Relaxed structures from a DFT study of Si in place of Hf at the head-to-tail 90° domain wall on (011) in polar orthorhombic (Pca21) HfO2

They can include metastable forms and reference structures, such as a clean host or a free molecule. Learned potentials proposed many of the starting structures, and made any amorphous part.

The defect with the wall at one place (Hf87O176Si), relaxed in r2SCAN+rVV10:
264
Lattice="7.1141 5.2312 0 0 10.4624 0 3.5564 -0.0795 39.3342" pbc="T T T"
O 1.426 3.364 0.305
O 1.426 8.595 0.305
O 4.847 3.727 0.769
O 1.592 6.046 0.813
O 4.847 8.958 0.769
O 1.592 11.277 0.812
Hf 3.149 2.464 0.95
Hf 3.149 7.695 0.95
Hf 6.661 7.953 0.853
Hf 6.661 13.184 0.853
O 5.017 6.362 0.998
O 5.017 11.593 0.998
O 6.766 9.691 2.131
O 6.766 14.922 2.131
O 2.937 4.067 2.506
O 2.937 9.299 2.506
Hf 4.82 5.049 2.623
O 7.138 7.106 2.615
Hf 4.82 10.28 2.623
O 7.138 12.337 2.615
Hf 1.312 5.406 2.771
O 3.175 6.669 2.772
Hf 1.312 10.637 2.771
O 3.175 11.9 2.772
O 4.939 8.555 3.875
O 4.939 13.786 3.874
O 1.131 3.823 4.349
O 1.131 9.054 4.349
Hf 2.981 2.791 4.41
O 5.412 5.937 4.356
Hf 2.981 8.022 4.41
O 5.412 11.168 4.356
O 1.403 1.222 4.621
O 1.403 6.453 4.621
Hf 6.637 7.69 4.559
Hf 6.637 12.921 4.559
O 3.159 4.54 5.634
O 3.159 9.771 5.634
O 3.647 7.169 6.129
O 6.437 9.267 6.131
O 3.648 12.4 6.129
O 6.437 14.498 6.131
Hf 1.185 5.075 6.206
Hf 1.184 10.307 6.206
Hf 4.847 5.417 6.329
Hf 4.847 10.648 6.329
O 6.716 6.646 6.41
O 6.715 11.877 6.41
O 1.369 3.332 7.417
O 1.368 8.563 7.417
O 4.643 3.859 7.916
O 1.873 5.945 7.912
O 4.643 9.09 7.917
O 1.872 11.177 7.912
Hf 6.499 8.04 7.988
Hf 6.498 13.272 7.987
Hf 3.063 2.471 8.11
Hf 3.062 7.702 8.111
O 4.924 6.477 8.191
O 4.923 11.708 8.191
O 6.696 4.567 9.191
O 6.695 9.797 9.192
O 2.854 4.045 9.696
O 7.196 7.188 9.697
O 2.851 9.275 9.697
O 7.198 12.419 9.695
Hf 4.711 5.097 9.771
Hf 4.709 10.325 9.77
Hf 1.273 5.434 9.895
Hf 1.272 10.667 9.894
O 3.136 6.662 9.977
O 3.134 11.893 9.977
O 4.907 3.349 10.975
O 4.906 8.58 10.979
Hf 2.918 2.826 11.549
O 1.067 3.881 11.481
O 5.409 5.965 11.478
O 1.059 9.11 11.48
O 5.412 11.194 11.471
Hf 2.917 8.056 11.552
Hf 6.602 7.724 11.68
Hf 6.599 12.949 11.673
O 1.344 1.264 11.759
O 1.348 6.494 11.758
O 3.115 9.815 12.75
O 3.12 4.581 12.76
O 3.619 1.97 13.255
O 6.386 4.062 13.268
O 3.611 7.203 13.263
O 6.399 9.297 13.26
Hf 8.252 10.35 13.344
Hf 8.243 15.574 13.332
Hf 4.807 5.459 13.455
O 6.668 6.683 13.546
Hf 4.811 10.675 13.45
O 6.675 11.911 13.539
O 1.329 3.37 14.543
O 1.325 8.595 14.546
O 1.821 0.75 15.032
O 4.607 9.123 15.023
O 4.601 3.89 15.052
O 1.831 5.982 15.056
Hf 6.459 8.075 15.129
Hf 6.457 13.297 15.113
Hf 3.016 2.502 15.228
O 4.88 6.509 15.327
Hf 3.023 7.745 15.254
O 4.886 11.741 15.309
O 6.66 9.83 16.33
O 6.658 4.563 16.369
O 7.165 7.214 16.828
O 2.829 9.325 16.803
O 7.128 12.432 16.837
O 2.807 4.073 16.857
Hf 4.656 5.124 16.881
Hf 4.665 10.371 16.886
Hf 8.358 5.466 17.022
Hf 8.346 10.697 17.049
O 3.087 1.478 17.079
O 3.073 6.7 17.124
O 4.866 8.581 18.006
O 4.852 3.42 18.182
O 5.346 6.002 18.553
O 8.127 9.103 18.639
O 5.236 11.224 18.631
O 8.279 14.342 18.634
Hf 2.877 2.82 18.696
Hf 2.976 8.071 18.724
Hf 6.516 7.78 18.811
Hf 6.588 13.025 18.793
O 8.454 6.492 18.889
O 8.404 11.706 18.929
O 3.05 4.439 20.106
O 3.374 9.822 20.06
O 3.669 1.828 20.3
O 6.493 4.103 20.341
O 6.109 9.507 20.293
Si 4.811 10.838 20.345
O 3.621 7.1 20.357
Hf 8.304 5.12 20.467
Hf 4.827 5.326 20.485
Hf 8.032 10.305 20.47
O 6.434 11.936 20.536
O 6.588 6.709 20.579
O 8.382 8.57 21.643
O 8.54 13.815 21.62
O 4.746 11.158 22.106
O 8.505 6.074 22.232
O 8.371 11.308 22.196
Hf 3.128 2.521 22.256
O 4.969 3.421 22.281
Hf 3.209 7.78 22.317
Hf 6.789 12.924 22.314
O 4.847 6.095 22.374
Hf 6.715 7.599 22.426
O 5.014 8.597 22.493
O 3.046 4.269 23.536
O 3.054 9.485 23.609
O 6.957 3.993 23.857
O 6.951 9.22 23.931
Hf 4.999 10.163 23.932
Hf 5 4.869 24.026
O 2.909 1.659 24.056
O 2.797 6.911 24.067
O 6.652 11.824 24.082
Hf 8.576 5.289 24.221
O 6.736 6.55 24.186
Hf 8.546 10.52 24.179
O 4.951 3.207 25.316
O 4.955 8.458 25.342
O 4.488 5.803 25.769
Hf 6.888 7.913 25.84
O 8.761 8.909 25.76
O 4.525 11.036 25.782
Hf 6.88 13.099 25.824
O 8.728 14.132 25.767
Hf 3.266 2.308 26.002
O 8.505 6.319 26.036
Hf 3.263 7.57 25.975
O 8.439 11.535 26.016
O 6.725 4.394 27.049
O 6.745 9.623 27.093
O 6.256 7.02 27.547
O 6.247 12.262 27.55
O 3.45 3.897 27.555
Hf 8.688 4.931 27.634
O 3.43 9.137 27.556
Hf 8.706 10.167 27.624
Hf 5.041 5.276 27.739
Hf 5.038 10.501 27.731
O 3.17 1.273 27.837
O 3.164 6.515 27.81
O 8.523 8.427 28.846
O 8.511 13.659 28.847
O 5.241 3.715 29.336
O 8.011 5.806 29.335
O 5.23 8.937 29.335
O 8.028 11.042 29.333
Hf 3.388 2.667 29.414
Hf 3.378 7.896 29.407
Hf 6.82 7.568 29.529
Hf 6.818 12.792 29.535
O 4.956 6.332 29.6
O 4.965 11.562 29.604
O 3.189 4.42 30.621
O 3.184 9.65 30.618
O 7.021 3.909 31.122
O 9.808 7.04 31.118
O 7.02 9.142 31.116
O 9.809 12.273 31.119
Hf 5.168 4.961 31.189
Hf 5.165 10.189 31.188
Hf 8.608 5.291 31.317
Hf 8.61 10.522 31.315
O 6.746 6.527 31.393
O 6.748 11.754 31.397
O 4.978 3.217 32.411
O 4.978 8.449 32.413
O 4.481 5.826 32.896
O 8.801 8.962 32.896
O 4.48 11.057 32.895
O 8.802 14.194 32.898
Hf 6.957 7.909 32.974
Hf 6.958 13.14 32.975
Hf 3.281 2.356 33.098
Hf 3.281 7.587 33.099
O 8.532 6.349 33.178
O 8.534 11.58 33.179
O 6.766 4.404 34.247
O 6.767 9.636 34.246
O 3.461 3.931 34.677
O 6.273 7.037 34.677
O 3.46 9.162 34.678
O 6.272 12.268 34.677
Hf 8.746 4.984 34.765
Hf 8.746 10.216 34.764
Hf 5.057 5.291 34.885
Hf 5.057 10.522 34.884
O 3.228 1.321 34.954
O 3.228 6.553 34.955
O 8.576 8.499 36.03
O 8.576 13.73 36.03
O 5.159 3.704 36.471
O 8.159 5.909 36.46
O 5.16 8.935 36.471
O 8.158 11.14 36.459
Hf 3.385 2.643 36.574
Hf 6.84 7.647 36.642
Hf 3.386 7.874 36.575
Hf 6.84 12.878 36.642
O 4.997 6.312 36.747
O 4.996 11.543 36.747
O 10.304 9.539 38.049
O 10.304 14.77 38.049
O 6.969 4.039 38.102
O 6.969 9.27 38.102
O 9.959 6.952 38.31
O 9.959 12.183 38.309
Hf 5.194 4.994 38.366
Hf 5.195 10.226 38.365
Hf 8.576 5.303 38.465
O 6.873 6.658 38.453
Hf 8.576 10.534 38.465
O 6.872 11.889 38.453
